Relaxed structures from a DFT study of an O vacancy near the interface of amorphous Al2O3 on amorphous InGa3Zn2O8

They can include metastable forms and reference structures, such as a clean host or a free molecule. Learned potentials proposed many of the starting structures, and made any amorphous part.

A periodic cell (Al52Ga30In10O157Zn20, charge +1, net moment 1 μB), relaxed in HSE06:
269
Lattice="11 0 0 0 11 0 0 0 25.3497" pbc="T T T"
O 7.805 9.306 0.218
Ga 8.277 3.928 0.274
O 0.221 9.85 0.276
O 5.449 7.064 0.512
In 2.393 3.847 0.572
Zn 7.505 0.278 0.712
Zn 3.541 0.648 0.679
Ga 9.528 9.044 0.937
Ga 5.439 5.162 0.965
Ga 3.365 7.259 0.996
O 5.76 3.159 1.224
O 3.592 5.401 1.244
O 8.886 5.461 1.206
In 10.921 6.144 1.246
O 1.457 7.684 1.179
O 8.863 2.828 1.647
O 2.935 2.222 1.73
O 3.233 10.073 1.734
O 0.277 0.909 1.785
Zn 10.801 2.786 1.759
Zn 1.381 9.683 1.892
O 8.921 10.501 2.136
O 6.228 0.324 2.188
O 0.723 4.4 2.331
O 9.825 7.767 2.337
Ga 6.004 2.06 2.635
O 3.901 7.785 2.748
O 5.943 5.511 2.775
Zn 8.244 6.427 2.788
O 7.148 8.005 2.977
Ga 10.219 0.303 3.193
Zn 8.565 3.713 3.292
Ga 5.562 7.266 3.377
Ga 3.81 9.823 3.443
Ga 2.805 1.962 3.511
In 7.234 9.986 3.475
O 0.338 9.783 3.609
O 4.624 2.517 3.879
Zn 4.742 4.551 3.906
O 0.903 6.674 3.85
O 7.232 2.424 3.965
Ga 10.675 8.03 3.967
Ga 1.237 4.774 4.077
O 2.848 0.295 4.161
O 9.988 1.804 4.296
O 8.634 5.265 4.327
Zn 2.748 7.098 4.287
O 5.377 9.704 4.385
O 1.736 2.922 4.604
O 3.072 5.187 4.661
O 8.623 10.649 4.913
O 2.922 8.86 5.024
Zn 1.568 10.284 5.126
Ga 8.293 1.502 5.214
O 5.136 7.195 5.186
Ga 5.488 2.442 5.568
O 5.895 4.252 5.618
O 10.004 7.997 5.643
O 0.499 4.681 5.819
Zn 10.69 2.882 5.874
Ga 4.57 8.825 5.979
O 6.635 1.119 6.109
In 7.79 4.98 6.238
Zn 4.795 5.819 6.43
O 8.733 2.85 6.497
In 2.423 3.85 6.53
Zn 10.737 6.32 6.597
O 4.05 2.444 6.741
In 9.118 9.575 6.703
O 0.556 10.289 6.71
O 4.524 10.422 6.987
O 7.103 9.17 7.235
Ga 6.292 10.8 7.389
O 0.958 2.462 7.457
O 9.179 5.722 7.488
O 1.304 7.07 7.487
O 3.596 5.085 7.737
O 6.306 5.995 7.665
Zn 1.503 0.59 7.774
O 4.213 8.04 7.798
Ga 0.845 8.758 7.805
O 8.88 0.265 8.08
Ga 4.45 1.929 8.449
In 8.054 2.209 8.482
O 10.105 8.873 8.496
O 6.133 1.17 8.691
Zn 2.87 6.701 8.675
Ga 3.862 9.785 8.676
In 6.184 7.824 8.772
O 3.161 0.743 8.892
O 2.034 9.545 8.913
Ga 5.486 4.828 8.975
O 7.15 3.984 9.093
Ga 0.391 2.746 9.229
Zn 8.809 5.112 9.254
O 9.666 3.214 9.526
O 5.493 9.712 9.615
O 0.273 0.885 9.718
O 4.511 3.308 9.654
O 1.635 3.972 9.828
Ga 9.619 10.938 9.78
Ga 9.491 7.929 9.937
O 4.9 6.299 9.973
O 7.774 7.348 9.997
Zn 1.943 0.076 10.374
O 10.06 6.254 10.38
Zn 6.319 0.251 10.556
O 8.242 1.009 10.564
O 2.122 6.946 10.607
Ga 3.104 3.377 10.826
O 9.813 9.491 11.005
In 0.76 5.442 11.144
O 3.012 9.828 11.334
O 2.479 1.785 11.535
In 9.169 2.598 11.657
Zn 7.875 6.323 11.747
Ga 4.489 6.372 11.763
Ga 2.228 8.303 11.876
O 0.012 3.564 11.965
O 3.594 4.688 12.044
O 5.367 1.049 12.062
O 8.249 4.468 12.151
O 6.116 6.914 12.441
Zn 3.727 0.182 12.514
O 10.352 1.136 12.845
Ga 1.136 1.574 12.834
Ga 9.899 9.115 12.854
O 3.531 7.483 12.953
O 8.547 7.852 12.987
O 0.68 8.347 12.992
O 0.676 5.67 13.269
Ga 6.229 1.9 13.4
O 2.039 0.1 13.528
Ga 6.789 8.269 13.532
O 8.073 2.134 13.614
O 6.041 3.704 13.686
Al 0.119 4.075 13.668
Al 7.879 4.101 13.836
Zn 4.166 4.173 13.776
O 6.607 10.058 13.774
O 1.358 2.891 14.067
Al 0.765 7.077 14.267
O 9.785 10.06 14.43
Ga 9.504 0.978 14.584
O 9.616 4.043 14.574
O 7.566 5.612 14.822
Al 3.788 7.512 14.767
O 4.272 5.744 15.032
O 5.574 1.406 15.115
O 5.829 7.646 15.098
O 3.427 9.288 15.106
Al 2.091 10.502 15.154
O 2.156 6.809 15.263
O 10.408 7.331 15.327
Al 6.531 10.888 15.296
O 3.368 3.471 15.507
Al 5.941 5.835 15.637
Al 8.846 6.549 15.712
Al 1.549 2.543 15.838
O 8.126 0.402 15.897
O 10.639 1.923 15.894
Al 2.622 5.16 15.902
Al 10.038 9.044 15.934
O 2.394 0.989 16.042
O 0.77 9.689 16.045
O 0.934 4.307 16.116
O 8.346 8.267 16.073
Al 4.88 2.749 16.166
Al 9.98 3.611 16.356
O 5.92 4.175 16.488
O 5.799 9.862 16.497
Al 6.662 8.282 16.693
Al 4.151 9.365 16.735
O 8.253 2.91 16.867
O 9.161 5.233 16.89
O 4.219 7.679 17.116
O 6.842 6.425 17.178
Al 7.497 4.462 17.264
Al 8.099 1.268 17.444
O 2.758 5.327 17.647
O 4.432 2.026 17.669
O 3.026 10.239 17.65
O 1.684 2.554 17.802
Al 1.28 9.658 17.771
Al 2.825 1.067 17.914
O 10.319 9.15 18.082
O 10.467 3.503 18.198
Al 1.305 4.354 18.244
Al 3.041 6.979 18.21
O 1.586 7.995 18.245
O 6.658 0.732 18.332
O 6.963 8.661 18.416
O 9.477 0.833 18.464
Al 0.054 1.817 18.511
O 1.019 0.22 18.591
O 0.295 5.795 18.598
Al 9.645 5.096 18.886
Al 7.407 7.009 18.864
Al 10.897 7.509 18.873
O 7.799 4.679 18.991
O 9.135 6.91 19.026
Al 5.241 1.673 19.225
Al 9.547 10.268 19.34
Al 6.489 10.184 19.368
O 3.545 0.979 19.658
O 4.895 9.395 19.763
O 3.64 6.7 19.859
O 6.187 6.431 20.031
O 1.944 4.226 20.103
O 0.541 1.896 20.234
O 5.941 3.137 20.193
O 8.042 10.078 20.238
Al 6.696 4.76 20.365
Al 1.046 0.17 20.481
O 5.87 0.639 20.634
O 9.926 4.819 20.635
O 0.255 7.692 20.604
O 2.206 9.791 20.595
Al 5.046 7.805 20.702
Al 3.863 10.523 20.673
O 10.504 10.35 20.781
Al 2.874 5.506 20.885
Al 1.262 3.048 21.281
Al 10.973 6.106 21.396
Al 6.577 2.023 21.531
Al 1.801 8.246 21.554
O 6.376 8.483 21.686
O 1.71 6.291 21.903
O 3.645 8.169 21.903
Al 7.675 9.556 21.904
O 8.285 2.33 22.032
O 7.421 4.863 21.994
Al 9.184 4.209 22.206
O 1.071 0.404 22.275
O 2.655 2.508 22.333
O 0.131 3.688 22.447
O 3.984 10.969 22.463
Al 10.679 10.191 22.602
O 9.848 6.098 22.729
O 9.164 9.044 22.726
Al 4.027 3.506 22.836
O 7.129 0.012 22.92
O 5.591 2.661 22.865
O 0.878 8.847 23.048
Al 2.528 0.829 23.062
O 5.016 6.175 23.087
Al 6.647 5.674 23.388
Al 8.436 1.271 23.467
Al 4.256 7.737 23.48
Al 5.405 10.72 23.539
Al 9.247 7.472 23.573
O 9.976 0.45 23.88
O 7.576 7.053 24.03
O 9.251 3.884 24.056
O 5.366 9.046 24.131
Al 0.013 3.876 24.161
O 3.994 3.469 24.573
O 2.894 7.837 24.598
O 2.095 0.526 24.705
Al 5.707 2.584 24.789
O 6.605 4.549 24.822
Al 1.077 8.334 24.779
O 5.102 0.848 24.86
O 7.517 1.871 24.863
O 0.922 5.099 25.014
O 10.285 7.663 24.995
Al 6.592 8.145 25.06
O 0.479 2.536 25.178
Al 0.386 0.703 25.261

A periodic cell (Al52Ga30In10O157Zn20), relaxed in HSE06:
269
Lattice="11 0 0 0 11 0 0 0 25.3497" pbc="T T T"
O 7.819 9.332 0.223
Ga 8.274 3.907 0.264
O 0.226 9.86 0.282
In 2.459 3.866 0.474
O 5.512 7.131 0.603
Zn 7.482 0.292 0.685
Zn 3.55 0.662 0.663
Ga 5.475 5.204 0.944
Ga 9.537 9.057 0.933
Ga 3.392 7.294 0.989
O 5.768 3.18 1.197
O 3.623 5.432 1.195
O 8.887 5.449 1.207
In 10.921 6.15 1.221
O 1.471 7.686 1.173
O 8.894 2.821 1.641
O 2.94 2.256 1.696
Zn 10.843 2.818 1.72
O 3.24 10.099 1.741
O 0.298 0.934 1.773
Zn 1.395 9.676 1.885
O 8.933 10.511 2.145
O 6.239 0.342 2.187
O 0.705 4.438 2.337
O 9.837 7.77 2.329
Ga 6.017 2.086 2.609
O 5.951 5.516 2.776
Zn 8.255 6.418 2.788
O 3.902 7.804 2.753
O 7.184 8.003 3.048
Ga 10.237 0.332 3.167
Zn 8.601 3.703 3.284
Ga 5.572 7.278 3.351
Ga 3.816 9.852 3.449
Ga 2.804 1.986 3.477
In 7.246 10.001 3.47
O 0.343 9.799 3.602
O 4.628 2.533 3.858
Zn 4.743 4.564 3.896
O 0.917 6.701 3.884
O 7.235 2.433 3.96
Ga 10.677 8.047 3.961
Ga 1.234 4.796 4.071
O 2.849 0.327 4.156
O 9.987 1.805 4.301
O 8.648 5.25 4.331
Zn 2.764 7.118 4.296
O 5.385 9.729 4.385
O 1.738 2.938 4.583
O 3.075 5.196 4.663
O 8.606 10.655 4.938
O 2.926 8.889 5.025
Zn 1.567 10.308 5.116
Ga 8.289 1.506 5.215
O 5.12 7.205 5.169
Ga 5.484 2.449 5.549
O 5.89 4.26 5.617
O 10.002 8.004 5.637
O 0.501 4.684 5.818
Zn 10.688 2.89 5.868
Ga 4.579 8.835 5.972
O 6.629 1.135 6.114
In 7.789 4.972 6.236
Zn 4.792 5.835 6.423
O 8.736 2.844 6.507
In 2.428 3.855 6.511
Zn 10.732 6.325 6.586
O 4.048 2.445 6.729
In 9.111 9.572 6.708
O 0.554 10.291 6.702
O 4.528 10.424 6.988
O 7.094 9.171 7.238
Ga 6.294 10.807 7.386
O 0.958 2.466 7.452
O 9.181 5.715 7.487
O 1.312 7.065 7.468
O 3.6 5.084 7.737
O 6.299 6.003 7.661
Zn 1.496 0.59 7.767
O 4.211 8.038 7.795
Ga 0.844 8.751 7.787
O 8.87 0.256 8.101
Ga 4.442 1.925 8.438
In 8.052 2.21 8.499
O 10.107 8.841 8.48
O 6.126 1.17 8.695
Zn 2.854 6.691 8.689
Ga 3.86 9.778 8.67
In 6.176 7.824 8.776
O 3.154 0.736 8.875
O 2.031 9.534 8.902
Ga 5.464 4.827 8.96
O 7.137 3.987 9.07
Ga 0.387 2.741 9.222
Zn 8.797 5.115 9.255
O 9.669 3.221 9.546
O 4.495 3.301 9.647
O 5.487 9.711 9.62
O 0.266 0.88 9.712
Ga 9.604 10.952 9.807
O 1.615 3.958 9.856
Ga 9.492 7.922 9.934
O 4.886 6.293 9.975
O 7.771 7.344 9.991
Zn 1.941 0.056 10.359
O 10.046 6.245 10.398
Zn 6.31 0.256 10.558
O 8.233 1.03 10.576
O 2.088 6.917 10.611
Ga 3.094 3.356 10.833
O 9.803 9.487 11.001
In 0.726 5.406 11.196
O 3.005 9.8 11.32
O 2.472 1.746 11.509
In 9.193 2.612 11.691
Zn 7.873 6.323 11.748
Ga 4.485 6.353 11.771
Ga 2.213 8.28 11.87
O 3.601 4.662 12.048
O 5.355 1.034 12.07
O 0.015 3.562 12.07
O 8.212 4.46 12.139
O 6.11 6.913 12.437
Zn 3.717 0.152 12.51
O 10.338 1.075 12.821
Ga 1.119 1.528 12.807
O 3.521 7.47 12.95
Ga 9.892 9.118 12.858
O 8.536 7.855 12.984
O 0.664 8.34 12.988
O 0.703 5.668 13.295
Ga 6.225 1.879 13.411
O 2.034 0.054 13.52
Ga 6.779 8.259 13.544
O 8.069 2.113 13.612
O 6.032 3.683 13.697
Al 0.208 4.075 13.835
Zn 4.15 4.145 13.787
Al 7.87 4.098 13.832
O 6.592 10.048 13.787
O 1.434 2.802 14.029
Al 0.759 7.083 14.278
O 9.772 10.046 14.444
Ga 9.492 0.962 14.579
O 9.585 4.026 14.568
O 7.546 5.613 14.811
Al 3.782 7.504 14.768
O 4.252 5.73 15.025
O 5.563 1.39 15.125
O 5.809 7.632 15.102
O 3.439 9.275 15.119
Al 2.101 10.485 15.159
O 2.151 6.831 15.274
O 10.395 7.321 15.332
Al 6.514 10.869 15.315
O 3.359 3.465 15.529
Al 5.923 5.821 15.637
Al 8.831 6.538 15.711
Al 1.57 2.534 15.811
O 0.882 4.314 15.839
O 8.111 0.394 15.9
O 10.629 1.92 15.87
Al 2.581 5.163 15.888
O 2.392 0.976 16.046
Al 10.033 9.033 15.952
O 0.773 9.671 16.04
O 8.332 8.255 16.071
Al 4.869 2.735 16.177
Al 9.949 3.598 16.344
O 5.907 4.163 16.489
O 5.79 9.833 16.511
Al 6.657 8.259 16.71
Al 4.144 9.325 16.763
O 8.234 2.9 16.892
O 9.137 5.22 16.886
O 4.199 7.64 17.142
O 6.825 6.408 17.174
Al 7.474 4.455 17.279
Al 8.083 1.252 17.451
O 2.688 5.304 17.635
O 3.018 10.226 17.645
O 4.427 2.008 17.677
O 1.678 2.594 17.764
Al 1.281 9.647 17.769
Al 2.816 1.056 17.914
O 10.314 9.151 18.063
O 10.475 3.51 18.173
O 6.65 0.694 18.328
Al 3.023 6.944 18.257
O 1.576 7.984 18.251
Al 1.329 4.348 18.408
O 6.961 8.626 18.43
O 9.479 0.835 18.452
Al 0.053 1.821 18.496
O 1.026 0.234 18.562
O 0.28 5.787 18.582
Al 9.631 5.102 18.879
Al 7.397 6.966 18.877
Al 10.889 7.5 18.875
O 7.769 4.718 19.002
O 9.13 6.912 19.001
Al 5.244 1.634 19.229
Al 9.548 10.269 19.326
Al 6.478 10.144 19.383
O 3.537 0.953 19.658
O 4.865 9.37 19.721
O 3.624 6.671 19.895
O 1.912 4.243 20.144
O 6.174 6.426 20.052
O 0.558 1.899 20.216
O 6 3.075 20.157
O 8.053 10.083 20.222
Al 6.643 4.74 20.39
Al 1.055 0.17 20.468
O 5.868 0.59 20.632
O 9.921 4.816 20.62
O 0.233 7.675 20.602
O 2.186 9.771 20.568
Al 5.026 7.79 20.692
Al 3.851 10.481 20.673
O 10.51 10.355 20.759
Al 3.019 5.404 21.044
Al 1.287 3.025 21.302
Al 0.023 6.068 21.389
Al 6.598 1.98 21.523
Al 1.801 8.203 21.533
O 6.366 8.541 21.641
O 1.738 6.311 21.895
O 3.649 8.222 21.892
Al 7.685 9.577 21.892
O 8.311 2.342 22.014
O 7.418 4.874 21.999
Al 9.181 4.21 22.19
O 1.073 0.384 22.265
O 2.649 2.453 22.338
O 0.132 3.691 22.431
O 3.986 10.95 22.461
Al 10.691 10.187 22.583
Al 4.031 3.573 22.686
O 9.877 6.088 22.719
O 9.173 9.056 22.712
O 5.599 2.617 22.835
O 7.155 0.05 22.9
O 0.876 8.837 23.039
Al 2.534 0.817 23.055
O 5.106 6.36 23.195
Al 6.678 5.723 23.39
Al 8.464 1.306 23.463
Al 9.293 7.479 23.549
Al 4.272 7.854 23.474
Al 5.424 10.774 23.519
O 9.99 0.459 23.876
O 9.259 3.878 24.049
O 7.634 7.082 24.037
Al 0.021 3.884 24.142
O 5.407 9.113 24.141
O 4.019 3.489 24.483
O 2.924 7.928 24.614
O 2.101 0.505 24.7
Al 5.683 2.616 24.732
O 6.623 4.583 24.812
Al 1.093 8.357 24.772
O 5.12 0.867 24.867
O 7.531 1.9 24.855
O 0.931 5.102 25.002
O 10.306 7.673 24.99
Al 6.615 8.164 25.042
Al 0.396 0.71 25.246
O 0.5 2.541 25.15

A periodic cell (Al52Ga30In10O158Zn20), relaxed in r2SCAN:
270
Lattice="11 0 0 0 11 0 0 0 25.3497" pbc="T T T"
O 5.439 7.024 0.202
O 7.721 9.409 0.192
Ga 8.306 3.869 0.251
O 0.253 9.903 0.278
In 2.526 3.842 0.398
Zn 7.292 0.337 0.467
Zn 3.723 0.633 0.656
Ga 5.533 5.238 0.887
Ga 9.473 9.123 0.914
Ga 3.344 7.206 1.002
O 5.864 3.245 1.145
O 8.856 5.462 1.122
O 3.66 5.356 1.265
In 10.907 6.181 1.289
O 1.464 7.747 1.287
O 3.068 2.256 1.654
O 9.004 2.848 1.663
Zn 10.929 2.88 1.722
O 0.389 1.003 1.786
O 3.236 10.166 1.78
Zn 1.402 9.7 1.908
O 6.21 0.411 2.125
O 8.966 10.559 2.115
O 9.795 7.805 2.326
O 0.712 4.493 2.374
Ga 6.044 2.156 2.582
O 5.999 5.602 2.719
Zn 8.201 6.422 2.712
O 3.939 7.796 2.701
O 7.186 8.054 2.972
Ga 10.261 0.384 3.138
Zn 8.683 3.736 3.287
Ga 2.827 2.026 3.434
Ga 5.595 7.347 3.381
In 7.257 10.064 3.371
Ga 3.834 9.938 3.469
O 0.343 9.843 3.616
O 4.647 2.605 3.823
Zn 4.727 4.639 3.796
O 7.266 2.485 3.932
O 0.888 6.741 3.922
Ga 10.64 8.091 3.955
Ga 1.25 4.838 4.098
O 2.879 0.402 4.212
Zn 2.744 7.179 4.227
O 10.011 1.839 4.303
O 8.674 5.309 4.295
O 5.415 9.762 4.37
O 1.774 2.984 4.56
O 3.098 5.274 4.657
O 8.586 10.689 4.906
O 2.945 8.928 4.993
Zn 1.575 10.359 5.119
Ga 8.294 1.538 5.193
O 5.179 7.25 5.188
Ga 5.487 2.517 5.52
O 5.879 4.329 5.554
O 9.986 8.018 5.646
O 0.508 4.698 5.843
Zn 10.682 2.91 5.872
Ga 4.59 8.862 5.973
O 6.627 1.198 6.104
In 7.78 5.032 6.201
Zn 4.757 5.851 6.382
O 8.731 2.897 6.482
In 2.429 3.854 6.524
Zn 10.725 6.342 6.576
O 4.066 2.47 6.727
In 9.091 9.603 6.672
O 0.536 10.3 6.691
O 4.508 10.457 6.984
O 7.066 9.193 7.226
Ga 6.286 10.843 7.342
O 0.946 2.454 7.44
O 9.165 5.764 7.487
O 1.287 7.07 7.5
O 6.274 6.02 7.642
O 3.607 5.103 7.741
Zn 1.497 0.583 7.768
O 4.182 8.059 7.786
Ga 0.82 8.765 7.786
O 8.863 0.291 8.041
Ga 4.439 1.928 8.438
In 8.025 2.227 8.462
O 10.079 8.917 8.509
O 6.115 1.16 8.697
Zn 2.857 6.713 8.7
Ga 3.843 9.796 8.675
In 6.158 7.834 8.775
O 3.139 0.755 8.9
Ga 5.425 4.839 8.93
O 2.006 9.559 8.899
O 7.106 4.001 9.076
Ga 0.358 2.735 9.211
Zn 8.759 5.127 9.242
O 9.637 3.223 9.528
O 0.244 0.874 9.709
O 4.489 3.302 9.656
O 5.447 9.693 9.656
Ga 9.599 10.896 9.739
O 1.61 3.95 9.825
Ga 9.486 7.912 9.935
O 4.835 6.3 9.962
O 7.762 7.328 9.985
Zn 1.899 0.053 10.38
O 10.035 6.226 10.384
O 8.214 0.965 10.545
Zn 6.293 0.227 10.561
O 2.065 6.932 10.611
Ga 3.081 3.342 10.829
O 9.818 9.47 11.007
In 0.732 5.396 11.173
O 2.964 9.804 11.342
O 2.454 1.753 11.545
In 9.141 2.542 11.66
Zn 7.884 6.285 11.738
Ga 4.473 6.332 11.771
Ga 2.194 8.272 11.899
O 0.005 3.489 12.003
O 5.318 1.018 12.062
O 3.547 4.654 12.062
O 8.261 4.437 12.162
O 6.113 6.861 12.419
Zn 3.676 0.161 12.529
Ga 1.086 1.556 12.83
O 10.306 1.068 12.855
Ga 9.877 9.092 12.852
O 3.514 7.446 12.954
O 8.53 7.819 12.965
O 0.651 8.304 13.03
O 0.602 5.619 13.301
Ga 6.186 1.861 13.409
O 1.978 0.07 13.533
Ga 6.77 8.22 13.534
O 8.034 2.087 13.625
O 6.01 3.677 13.658
Al 0.074 4.018 13.722
Zn 4.125 4.102 13.794
Al 7.848 4.07 13.843
O 6.608 10.021 13.759
O 1.315 2.829 14.115
Al 0.71 7.025 14.305
O 9.757 10.003 14.446
Ga 9.47 0.92 14.607
O 9.566 3.958 14.629
O 7.54 5.591 14.802
Al 3.766 7.464 14.774
O 4.242 5.681 15.032
O 5.549 1.357 15.13
O 5.783 7.598 15.076
O 3.361 9.25 15.087
Al 2.02 10.455 15.158
O 2.128 6.757 15.266
Al 6.517 10.836 15.295
O 10.356 7.255 15.379
O 3.348 3.398 15.543
Al 5.92 5.774 15.633
Al 8.777 6.487 15.796
O 8.108 0.342 15.922
O 10.588 1.853 15.946
Al 1.533 2.479 15.89
Al 2.608 5.11 15.917
Al 9.989 8.983 15.95
O 2.378 0.913 16.081
O 8.297 8.229 16.101
O 0.716 9.643 16.09
Al 4.845 2.663 16.228
O 0.927 4.253 16.157
Al 9.874 3.513 16.424
O 5.881 4.107 16.492
O 5.757 9.805 16.464
Al 6.604 8.227 16.731
Al 4.107 9.339 16.698
O 9.042 5.128 16.946
O 8.164 2.807 17.013
O 4.179 7.65 17.085
O 6.768 6.386 17.168
Al 7.387 4.362 17.399
Al 8.063 1.134 17.519
O 4.447 1.925 17.746
O 2.755 5.302 17.661
O 3.014 10.146 17.709
O 1.67 2.499 17.836
Al 1.235 9.599 17.829
Al 2.832 0.982 17.984
O 10.405 3.433 18.234
Al 1.261 4.326 18.217
Al 3.008 6.969 18.203
O 10.318 9.101 18.188
O 1.534 7.927 18.261
O 6.645 0.51 18.357
O 6.895 8.577 18.445
O 0.218 5.74 18.522
O 1.02 0.197 18.615
O 9.438 0.731 18.566
Al 0.016 1.765 18.563
Al 9.572 5.082 18.926
Al 7.332 6.886 18.926
Al 10.859 7.425 18.946
O 9.084 6.886 19.017
O 7.596 4.808 19.096
Al 5.315 1.5 19.317
Al 9.513 10.15 19.447
Al 6.512 10.033 19.506
O 3.623 0.765 19.722
O 3.556 6.765 19.871
O 1.909 4.226 20.033
O 6.12 2.916 20.151
O 6.129 6.518 20.182
O 5.058 9.185 20.178
O 0.535 1.871 20.281
O 8.048 9.759 20.376
Al 1.04 0.132 20.494
Al 6.3 4.7 20.52
O 2.103 9.676 20.53
O 9.925 4.828 20.65
O 6.049 0.478 20.69
O 0.234 7.506 20.691
Al 2.965 5.408 20.805
Al 3.786 10.279 20.788
Al 4.849 7.55 20.94
O 10.483 10.366 20.87
Al 1.344 3.042 21.237
O 4.449 4.602 21.366
Al 6.897 1.839 21.547
Al 0.142 5.858 21.541
Al 1.727 8.165 21.579
O 8.517 2.68 21.882
O 1.886 6.248 21.919
O 7.302 5 22.01
O 3.52 8.353 22.009
Al 9.001 4.392 22.123
Al 7.905 9.938 22.146
O 2.759 2.475 22.215
O 1.161 0.383 22.271
O 0.496 4.002 22.417
O 3.972 10.981 22.466
Al 4.254 3.341 22.588
O 7.759 0.582 22.667
Al 10.766 10.262 22.706
O 5.792 2.529 22.798
O 9.874 6.04 22.807
O 5.233 6.804 22.758
O 9.293 9.148 22.893
O 6.481 9.377 22.955
Al 2.581 0.885 23.054
O 0.895 8.842 23.095
Al 6.61 5.869 23.372
Al 8.826 1.79 23.464
Al 9.315 7.5 23.576
Al 4.076 7.877 23.61
Al 5.284 10.568 23.565
O 10.2 0.672 23.936
O 9.38 3.697 23.989
O 7.641 7.155 23.979
Al 0.13 4.004 24.108
O 4.116 3.495 24.358
O 2.704 7.559 24.605
O 4.817 9.19 24.587
O 2.225 0.585 24.718
Al 5.834 2.661 24.659
O 6.625 4.618 24.688
Al 6.501 8.374 24.713
O 5.325 0.848 24.828
Al 1.037 8.325 24.831
O 7.641 2.073 24.855
O 10.282 7.688 25.048
O 0.681 2.655 25.134
O 0.954 5.212 25.053
Al 0.514 0.781 25.278
